Relaxed surfaces of GaAl2V3O12 (I-4)

Miller indices refer to the conventional cell with roughly a = 5.5 Å, c = 24.0 Å. A slab's termination, or an adsorbate's site, needn't be the most stable one. Unless it was free, the lattice is the bulk crystal's, which may come from another functional.

A (100) slab (8 Al, 4 Ga, 48 O and 12 V atoms), relaxed in r2SCAN with the first 30 atoms held:
72
Lattice="5.4683 0 0 0 23.9288 0 0 0 25.4531" pbc="T T F"
O 4.057 1.064 10.944
O 4.078 8.948 10.977
O 4.079 16.972 10.999
Ga 0 0 11.359
V 2.734 2.045 11.359
Al 0 7.956 11.359
V 2.734 9.919 11.359
Al 0 15.973 11.359
V 2.734 17.947 11.359
O 1.391 8.948 11.742
O 1.389 16.972 11.72
O 1.411 1.064 11.775
O 3.117 3.016 12.703
O 5.108 6.957 12.748
O 3.15 10.9 12.683
O 3.095 18.921 12.705
O 5.086 14.981 12.75
O 5.052 22.864 12.77
O 1.345 5.008 13.733
O 1.323 13.029 13.678
O 1.343 20.912 13.711
Al 2.734 4.008 14.094
V 0 5.982 14.094
Ga 2.734 11.964 14.094
V 0 14.01 14.094
Al 2.734 19.92 14.094
V 0 21.884 14.094
O 4.123 5.008 14.454
O 4.145 13.029 14.509
O 4.125 20.912 14.476
O 5.041 22.865 7.442
O 5.002 6.936 7.457
O 4.922 14.748 7.504
O 1.534 5.142 8.105
O 1.656 13.198 8.091
O 1.538 21.026 8.088
V 0.068 6 8.612
V 0.099 21.928 8.599
V 0.133 13.925 8.667
Al 2.715 4.332 8.978
O 4.329 4.774 9.028
Ga 2.823 12.287 9.016
Al 2.732 20.254 8.98
O 4.332 20.744 9.047
O 4.535 12.603 9.193
O 2.299 3.031 10.013
O 0.407 6.917 10.045
O 2.296 10.893 10.008
O 0.417 14.934 10.046
O 2.345 18.934 10
O 0.499 22.842 10.02
O 2.317 2.97 15.408
O 2.235 10.878 15.433
O 0.435 14.995 15.44
O 2.327 18.881 15.408
O 0.438 22.857 15.445
O 0.389 6.969 15.453
O 3.668 0.639 16.26
Ga 5.379 0.322 16.437
O 3.87 8.779 16.406
O 3.873 16.738 16.425
Al 0.002 8.289 16.473
Al 0.019 16.296 16.475
V 2.602 1.961 16.786
V 2.666 17.965 16.841
V 2.635 9.964 16.854
O 1.2 17.107 17.348
O 1.078 1.233 17.362
O 1.197 9.062 17.365
O 3.281 2.783 17.949
O 3.161 10.9 18.012
O 3.2 18.9 17.996

A (100) slab (8 Al, 4 Ga, 48 O and 12 V atoms), relaxed in r2SCAN with the first 24 atoms held:
72
Lattice="5.4683 0 0 0 23.9288 0 0 0 28.1853" pbc="T T F"
O 3.117 3.016 12.701
O 5.108 6.957 12.746
O 3.15 10.9 12.681
O 5.086 14.981 12.748
O 3.095 18.921 12.703
O 5.052 22.864 12.769
O 1.345 5.008 13.731
O 1.323 13.029 13.676
O 1.343 20.912 13.709
Al 2.734 4.008 14.092
V 0 5.982 14.092
Ga 2.734 11.964 14.092
V 0 14.01 14.092
Al 2.734 19.92 14.092
V 0 21.884 14.092
O 4.123 5.008 14.452
O 4.145 13.029 14.507
O 4.125 20.912 14.474
O 0.361 6.957 15.437
O 0.382 14.981 15.435
O 0.416 22.864 15.415
O 2.352 3.016 15.482
O 2.318 10.9 15.503
O 2.373 18.921 15.48
O 4.863 14.789 7.64
O 1.667 13.189 7.949
V 0.177 13.898 8.679
Ga 2.885 12.453 8.937
O 4.605 12.503 9.159
O 2.295 11.09 10.036
O 0.549 14.747 10.109
O 2.3 18.544 10.103
O 2.172 2.744 10.168
O 4.37 1.209 10.81
O 3.764 8.878 10.977
O 4.397 17.02 10.955
V 2.565 10.073 11.349
Al 0.215 15.964 11.349
V 2.847 1.961 11.362
V 2.88 17.787 11.37
Ga 0.08 0.317 11.733
O 1.077 9.293 11.746
O 1.785 0.651 11.927
Al 5.129 8.379 11.868
O 1.717 16.592 11.916
O 3.493 0.612 16.329
O 3.837 8.648 16.314
Al 0.403 16.396 16.359
O 4.431 17.312 16.478
V 2.395 1.858 16.736
V 2.625 9.793 16.846
V 2.989 18.192 16.847
Ga 5.086 23.784 16.768
Al 5.298 7.931 16.892
O 0.868 1.15 17.101
O 1.15 8.958 17.262
O 1.727 17.051 17.253
O 3.385 19.446 17.922
O 4.753 22.4 17.995
O 2.993 2.621 18.136
O 4.963 6.708 18.097
O 3.164 10.598 18.104
Al 3.645 21.053 18.675
O 1.065 4.503 18.893
O 2.058 21.653 18.935
Al 2.66 4.053 19.074
V 5.334 5.708 19.441
V 0.464 22.12 19.452
O 3.893 4.772 19.933
O 4.828 20.888 19.972
O 0.494 23.375 20.405
O 0.44 6.535 20.654

A (116) slab (8 Al, 4 Ga, 48 O and 12 V atoms), relaxed in r2SCAN with the first 30 atoms held:
72
Lattice="7.7333 0 0 0 16.6645 0 0 0 25.6757" pbc="T T F"
O 7.02 7.297 11.032
O 6.442 10.027 11.02
O 7.006 1.765 11.077
O 6.496 4.489 11.068
O 7.03 12.945 11.069
O 6.479 15.642 11.091
Al 0 5.712 11.242
V 5.8 8.467 11.22
Al 0 0.186 11.27
V 5.8 2.949 11.256
Ga 0 11.281 11.256
V 5.8 14.096 11.291
O 5.104 2.809 12.8
O 0.713 5.551 12.832
O 5.158 8.316 12.786
O 5.12 13.943 12.844
O 0.727 0.043 12.853
O 0.704 11.146 12.924
O 2.63 1.797 13.844
O 3.154 4.605 13.808
O 2.575 7.336 13.796
O 3.163 10.253 13.845
O 2.613 12.951 13.867
O 3.14 15.738 13.853
V 1.933 0.258 14.032
Al 3.867 3.021 14.018
V 1.933 5.776 13.996
Ga 3.867 8.59 14.032
Al 3.867 14.159 14.046
V 1.933 11.404 14.067
O 0.768 5.385 7.427
O 0.746 10.876 7.536
O 0.799 16.5 7.458
O 2.419 12.959 8.099
O 2.421 7.423 8.222
O 2.416 1.906 8.262
O 3.294 4.688 8.325
O 3.315 10.208 8.322
O 3.35 15.876 8.364
V 1.904 0.237 8.515
V 1.889 5.757 8.477
V 1.929 11.297 8.494
Al 3.449 3.095 8.83
Al 3.451 8.605 8.806
Ga 3.432 14.189 8.806
O 4.59 2.723 10.049
O 4.568 8.215 10.041
O 1.274 0.011 10.118
O 1.273 5.538 10.088
O 1.414 11.153 10.149
O 4.574 13.798 10.124
O 1.198 0.111 15.581
O 4.618 2.969 15.565
O 1.252 5.527 15.558
O 1.233 11.247 15.635
O 4.58 14.068 15.609
O 4.456 8.481 15.721
O 7.148 7.696 16.127
Ga 7.431 5.98 16.325
Al 7.479 0.496 16.408
Al 7.486 11.593 16.43
O 7.139 2.132 16.556
O 7.103 13.211 16.623
V 5.825 8.694 16.767
O 6.424 10.359 16.799
O 6.399 15.962 16.833
V 5.737 3.167 16.874
V 5.741 14.317 16.872
O 6.324 4.844 17.028
O 5.04 2.739 18.223
O 5.435 8.208 18.217
O 5.065 14.036 18.269

A (110) slab (12 Al, 6 Ga, 72 O and 18 V atoms), relaxed in r2SCAN with the first 48 atoms held:
108
Lattice="7.7333 0 0 0 23.9288 0 0 0 26.1831" pbc="T T F"
O 2.575 10.9 11.147
O 6.442 22.864 11.147
O 2.613 3.016 11.156
O 6.496 6.957 11.17
O 6.479 14.981 11.156
O 2.63 18.921 11.17
O 0.704 1.064 11.735
O 4.594 5.008 11.68
O 0.713 8.948 11.697
O 4.57 13.029 11.735
O 0.727 16.972 11.68
O 4.58 20.912 11.697
V 1.933 2.045 12.376
V 5.8 5.982 12.376
V 1.933 9.919 12.376
V 5.8 14.01 12.376
V 1.933 17.947 12.376
V 5.8 21.884 12.376
O 3.163 1.064 13.018
O 7.03 13.029 13.018
O 7.006 5.008 13.072
O 3.154 8.948 13.056
O 3.14 16.972 13.072
O 7.02 20.912 13.056
O 1.254 3.016 13.597
O 5.104 6.957 13.583
O 1.292 10.9 13.606
O 5.12 14.981 13.597
O 1.237 18.921 13.583
O 5.158 22.864 13.606
Ga 3.867 0 14.31
Al 0 4.008 14.31
Al 3.867 7.956 14.31
Ga 0 11.964 14.31
Al 3.867 15.973 14.31
Al 0 19.92 14.31
O 6.479 3.016 15.022
O 2.63 6.957 15.036
O 6.442 10.9 15.013
O 2.613 14.981 15.022
O 6.496 18.921 15.036
O 2.575 22.864 15.013
O 0.727 5.008 15.547
O 4.594 16.972 15.547
O 4.57 1.064 15.601
O 4.58 8.948 15.563
O 0.704 13.029 15.601
O 0.713 20.912 15.563
O 6.314 3.004 7.406
O 1.213 5.638 7.358
O 1.157 13.685 7.369
O 6.357 18.873 7.399
O 1.179 21.682 7.449
O 6.239 10.914 7.48
V 6.723 2.782 8.915
V 1.418 5.274 8.886
V 1.408 13.27 8.874
V 6.739 18.699 8.926
V 1.43 21.215 8.94
V 6.746 10.717 8.964
O 3.081 12.77 9.043
O 7.275 1.126 9.098
O 3.073 4.79 9.149
O 3.081 20.688 9.133
O 7.29 9.072 9.189
O 7.284 17.063 9.197
O 0.264 3.974 9.339
O 0.288 11.939 9.301
O 0.264 19.907 9.343
O 5.323 3.031 9.938
O 1.135 6.696 9.866
O 1.141 14.663 9.908
O 5.325 18.963 9.922
O 1.23 22.573 10.036
O 5.428 10.956 10.092
Ga 3.946 11.915 10.341
Ga 0.06 23.887 10.335
Al 3.937 3.951 10.376
Al 0.044 7.924 10.37
Al 0.056 15.916 10.372
Al 3.938 19.87 10.377
V 5.856 1.997 16.207
V 1.953 5.949 16.207
V 5.835 9.892 16.203
V 1.951 13.979 16.212
V 5.854 17.903 16.202
V 1.937 21.865 16.208
O 7.099 1.052 16.942
O 3.093 4.855 16.923
O 7.099 8.958 16.935
O 3.114 12.903 16.92
O 7.132 16.998 16.947
O 3.095 20.775 16.916
Ga 1.105 0.765 17.182
Al 3.388 3.206 17.218
Al 1.015 8.696 17.212
Ga 3.307 11.149 17.162
Al 1.052 16.727 17.215
Al 3.353 19.117 17.179
O 5.064 2.94 17.44
O 1.38 7.046 17.444
O 5.046 10.835 17.439
O 2.139 17.985 17.397
O 5.022 18.82 17.426
O 2.174 2.095 17.527
O 2.04 9.994 17.453
O 1.395 15.075 17.458
O 1.376 22.954 17.46

A (101) slab (4 Al, 2 Ga, 24 O and 6 V atoms), relaxed in r2SCAN with the first 16 atoms held:
36
Lattice="5.4683 0 0 -2.7341 12.2728 0 0 0 26.0553" pbc="T T F"
O -0.361 6.473 10.821
O 1.345 4.353 11.347
Al 2.734 3.299 11.476
O 3.15 10.331 11.636
V 0 5.223 11.916
O 4.123 4.192 12.05
O 2.352 2.022 12.611
O 1.323 12.185 13.08
Ga 2.734 11.055 13.249
O 0.361 5.873 13.444
V 2.734 0.776 13.704
O -1.323 12 13.891
O 2.318 9.703 14.387
O -1.391 7.59 14.869
Al 0 6.538 15.021
O 3.117 1.423 15.23
O 2.181 3.073 7.429
O 4.423 1.449 7.606
V 2.886 1.997 8.349
Ga 0.12 0.408 8.374
O 1.851 0.548 8.512
O 2.299 11.114 9.08
O -1.73 8.722 9.549
O 3.152 2.611 9.924
V 2.551 9.822 10.167
Al -0.36 8.07 10.336
O 1.045 9.006 10.386
V 2.72 8.425 15.544
O 1.388 7.312 15.639
O -0.451 5.078 15.869
O 0.989 2.736 16.522
Al 2.63 2.432 16.562
O 3.07 9.03 16.967
V -0.158 3.953 17.148
O 3.81 3.079 17.549
O 0.446 4.667 18.413
